Relaxed crystal structures

Mg2ZnO3 (P-3m1), relaxed in r2SCAN+rVV10:
{"group": "P-3m1", "cell": {"a": 2.984, "c": 7.289}, "sites": [["Mg", "2d", "1/3", "2/3", 0.3341], ["Zn", "1a", 0, 0, 0], ["O", "1b", 0, 0, 0.5], ["O", "2d", "1/3", "2/3", 0.8283]]}

Mg2ZnO3 (Immm), relaxed in r2SCAN+rVV10:
{"group": "Immm", "cell": {"a": 2.984, "b": 8.941, "c": 4.213}, "sites": [["Zn", "2a", 0, 0, 0], ["Mg", "4g", 0, 0.3343, 0], ["O", "2c", 0.5, 0.5, 0], ["O", "4h", 0, 0.3294, 0.5]]}

Mg4ZnO5 (C2/m), relaxed in r2SCAN+rVV10:
{"group": "C2/m", "cell": {"a": 9.867, "b": 2.977, "c": 7.287, "beta": 119.53}, "sites": [["Mg", "4i", 0.2017, 0, 0.7996], ["Mg", "4i", 0.4016, 0, 0.602], ["Zn", "2a", 0, 0, 0], ["O", "2c", 0, 0, 0.5], ["O", "4i", 0.2013, 0, 0.303], ["O", "4i", 0.3974, 0, 0.1022]]}

CuMg2AlSe4 (I-42m), relaxed in r2SCAN+rVV10:
{"group": "I-42m", "cell": {"a": 5.744, "c": 11.461}, "sites": [["Cu", "2a", 0, 0, 0], ["Mg", "4d", 0, 0.5, 0.25], ["Al", "2b", 0, 0, 0.5], ["Se", "8i", 0.2463, 0.2463, 0.3844]]}

Mg3MoN4 (Pmn21), relaxed in r2SCAN+rVV10:
{"group": "Pmn2_1", "cell": {"a": 6.716, "b": 5.807, "c": 5.211}, "sites": [["Mg", "2a", 0, 0.1617, 0], ["Mg", "4b", 0.2476, 0.3311, 0.4993], ["Mo", "2a", 0, 0.8294, 0.4904], ["N", "2a", 0, 0.1356, 0.5966], ["N", "2a", 0, 0.8268, 0.1369], ["N", "4b", 0.2309, 0.6773, 0.5972]]}

CuMg2AlSe4 (I-4), relaxed in r2SCAN+rVV10:
{"group": "I-4", "cell": {"a": 5.753, "c": 11.417}, "sites": [["Mg", "2a", 0, 0, 0], ["Mg", "2c", 0, 0.5, 0.25], ["Cu", "2d", 0, 0.5, 0.75], ["Al", "2b", 0, 0, 0.5], ["Se", "8g", 0.2726, 0.2535, 0.1246]]}

MgO (Fm-3m), relaxed in r2SCAN+rVV10:
{"group": "Fm-3m", "cell": {"a": 4.196}, "sites": [["Mg", "4a", 0, 0, 0], ["O", "4b", 0.5, 0.5, 0.5]]}
